Relaxed crystal structures

BaGa2GeSe6 (P1), no spin, relaxed in r2SCAN+rVV10:
{"group": "P1", "cell": {"a": 13.136, "b": 6.526, "c": 6.564, "alpha": 99.59, "beta": 100.37, "gamma": 100.51}, "sites": [["Ba", "1a", 0, 0, 0], ["Ba", "1a", 0.5494, 0.02, 0.0207], ["Ga", "1a", 0.4361, 0.5504, 0.4065], ["Ga", "1a", 0.9315, 0.5524, 0.4192], ["Ge", "1a", 0.2263, 0.8207, 0.5547], ["Ga", "1a", 0.7236, 0.8299, 0.5487], ["Ge", "1a", 0.3009, 0.4011, 0.8341], ["Ga", "1a", 0.7939, 0.4065, 0.8304], ["Se", "1a", 0.3109, 0.2673, 0.1468], ["Se", "1a", 0.8166, 0.2701, 0.1511], ["Se", "1a", 0.0944, 0.5966, 0.2789], ["Se", "1a", 0.5911, 0.5897, 0.267], ["Se", "1a", 0.1572, 0.1385, 0.602], ["Se", "1a", 0.6533, 0.1453, 0.5866], ["Se", "1a", 0.3936, 0.8976, 0.4715], ["Se", "1a", 0.8947, 0.8977, 0.4612], ["Se", "1a", 0.4679, 0.4543, 0.7486], ["Se", "1a", 0.9685, 0.4637, 0.7596], ["Se", "1a", 0.2528, 0.7372, 0.8981], ["Se", "1a", 0.7441, 0.7422, 0.8898]]}

Ba2Ga6Se11 (P1), relaxed in r2SCAN+rVV10:
{"group": "P1", "cell": {"a": 8.399, "b": 8.693, "c": 8.294, "alpha": 107.72, "beta": 106.67, "gamma": 106.64}, "sites": [["Ba", "1a", 0.96, 0.952, 0.984], ["Ba", "1a", 0.4296, 0.5537, 0.2015], ["Ga", "1a", 0.013, 0.1953, 0.5893], ["Ga", "1a", 0.4042, 0.666, 0.7406], ["Ga", "1a", 0.5693, 0.0514, 0.1984], ["Ga", "1a", 0.9299, 0.5084, 0.3567], ["Ga", "1a", 0.3147, 0.961, 0.5419], ["Ga", "1a", 0.7056, 0.4127, 0.6735], ["Se", "1a", 0.7911, 0.9466, 0.3105], ["Se", "1a", 0.1584, 0.4011, 0.4688], ["Se", "1a", 0.5527, 0.868, 0.6381], ["Se", "1a", 0.9309, 0.3286, 0.8262], ["Se", "1a", 0.3011, 0.7897, 0.9694], ["Se", "1a", 0.672, 0.2714, 0.0948], ["Se", "1a", 0.0889, 0.7145, 0.2599], ["Se", "1a", 0.4337, 0.1681, 0.4092], ["Se", "1a", 0.8126, 0.6331, 0.5674], ["Se", "1a", 0.2244, 0.1157, 0.7674], ["Se", "1a", 0.6218, 0.577, 0.8992]]}
